Relaxed point defects in Ir2Pd3 (R-3m)

Each is one defect in a periodic cell, named by the atoms that it adds and removes. Nearby atoms may have rearranged, and its site needn't be the most stable one. Unless it was free, the lattice is the bulk crystal's, which may come from another functional.

One interstitial C atom (CIr26Pd39), relaxed in r2SCAN with the lattice free:
66
Lattice="9.621 2.3806 0 -16.4931 4.7612 0 -27.4886 7.9353 11.2286" pbc="T T T"
Pd -4.119 2.376 0.004
Pd -1.39 2.385 0.005
Pd 1.376 2.382 0.004
Pd 0.004 4.741 0.005
Pd -10.998 4.758 0.004
Pd -2.733 4.77 0.005
C -6.871 5.553 1.053
Pd -9.64 3.948 2.315
Pd -6.866 3.934 2.3
Pd -12.368 3.97 2.301
Pd -4.097 3.956 2.315
Pd -1.373 3.965 2.304
Pd 1.38 3.963 2.301
Pd -19.245 6.344 2.301
Pd -11.002 6.344 2.301
Pd -16.496 6.373 2.315
Pd -13.74 6.354 2.301
Pd -8.275 6.358 2.3
Pd -5.471 6.366 2.3
Pd -12.363 8.721 2.301
Ir -9.623 5.546 4.557
Ir -17.866 5.553 4.556
Ir -15.122 5.559 4.557
Ir -12.373 5.551 4.551
Ir -6.871 5.553 4.586
Ir -4.121 5.552 4.556
Ir -24.739 7.933 4.556
Ir -21.982 7.934 4.557
Ir -19.239 7.932 4.554
Ir -16.492 7.935 4.554
Ir -13.742 7.937 4.551
Ir -10.991 7.93 4.551
Ir -17.868 10.313 4.554
Ir -16.493 4.763 6.685
Ir -23.357 7.14 6.68
Ir -20.612 7.134 6.684
Ir -17.867 7.137 6.679
Ir -15.114 7.145 6.684
Ir -12.368 7.14 6.682
Ir -9.623 7.133 6.68
Ir -30.24 9.526 6.68
Ir -27.493 9.521 6.684
Ir -24.741 9.517 6.685
Ir -21.985 9.519 6.685
Ir -19.242 9.522 6.679
Ir -16.49 9.521 6.679
Pd -21.983 6.346 8.934
Pd -28.873 8.732 8.917
Pd -26.108 8.729 8.919
Pd -23.359 8.728 8.925
Pd -20.62 8.729 8.919
Pd -17.866 8.727 8.883
Pd -15.107 8.734 8.917
Pd -35.733 11.095 8.917
Pd -32.985 11.102 8.919
Pd -30.239 11.113 8.934
Pd -27.49 11.102 8.934
Pd -24.739 11.102 8.925
Pd -21.994 11.111 8.925
Pd -27.494 7.99 11.177
Pd -34.353 10.278 11.207
Pd -23.364 10.314 11.226
Pd -20.649 10.326 11.207
Pd -41.204 12.718 11.207
Pd -35.78 12.66 11.177
Pd -32.932 12.672 11.177
